Relaxed crystal structures

LiPt14TcO16 (P-1), relaxed in r2SCAN:
{"group": "P-1", "cell": {"a": 6.882, "b": 6.882, "c": 9.756, "alpha": 106.34, "beta": 106.19, "gamma": 100.69}, "sites": [["Tc", "1a", 0, 0, 0], ["Li", "1d", 0.5, 0, 0], ["Pt", "1e", 0.5, 0.5, 0], ["Pt", "1c", 0, 0.5, 0], ["Pt", "2i", 0.1263, 0.1243, 0.7534], ["Pt", "2i", 0.2496, 0.2504, 0.5005], ["Pt", "2i", 0.3743, 0.3733, 0.2496], ["Pt", "2i", 0.6193, 0.1216, 0.755], ["Pt", "2i", 0.7472, 0.247, 0.5018], ["Pt", "2i", 0.8744, 0.3764, 0.2516], ["O", "2i", 0.3105, 0.0639, 0.1229], ["O", "2i", 0.4346, 0.1869, 0.8781], ["O", "2i", 0.5593, 0.3111, 0.627], ["O", "2i", 0.6854, 0.4355, 0.3751], ["O", "2i", 0.811, 0.5621, 0.1242], ["O", "2i", 0.9368, 0.6856, 0.8733], ["O", "2i", 0.0637, 0.8131, 0.625], ["O", "2i", 0.189, 0.9403, 0.3727]]}

CuPt14TcO16 (P-1), relaxed in r2SCAN:
{"group": "P-1", "cell": {"a": 6.883, "b": 6.897, "c": 9.814, "alpha": 106.6, "beta": 106.4, "gamma": 100.63}, "sites": [["Tc", "1a", 0, 0, 0], ["Cu", "1d", 0.5, 0, 0], ["Pt", "1e", 0.5, 0.5, 0], ["Pt", "1c", 0, 0.5, 0], ["Pt", "2i", 0.1259, 0.1253, 0.7523], ["Pt", "2i", 0.2495, 0.2507, 0.5006], ["Pt", "2i", 0.3731, 0.3733, 0.2506], ["Pt", "2i", 0.6213, 0.1232, 0.7515], ["Pt", "2i", 0.7477, 0.2476, 0.5005], ["Pt", "2i", 0.8716, 0.3734, 0.2495], ["O", "2i", 0.3113, 0.0626, 0.1257], ["O", "2i", 0.4365, 0.1873, 0.8758], ["O", "2i", 0.5605, 0.3117, 0.6257], ["O", "2i", 0.6851, 0.435, 0.3749], ["O", "2i", 0.811, 0.561, 0.1243], ["O", "2i", 0.9381, 0.6859, 0.8738], ["O", "2i", 0.0642, 0.8135, 0.6256], ["O", "2i", 0.1888, 0.9397, 0.3747]]}
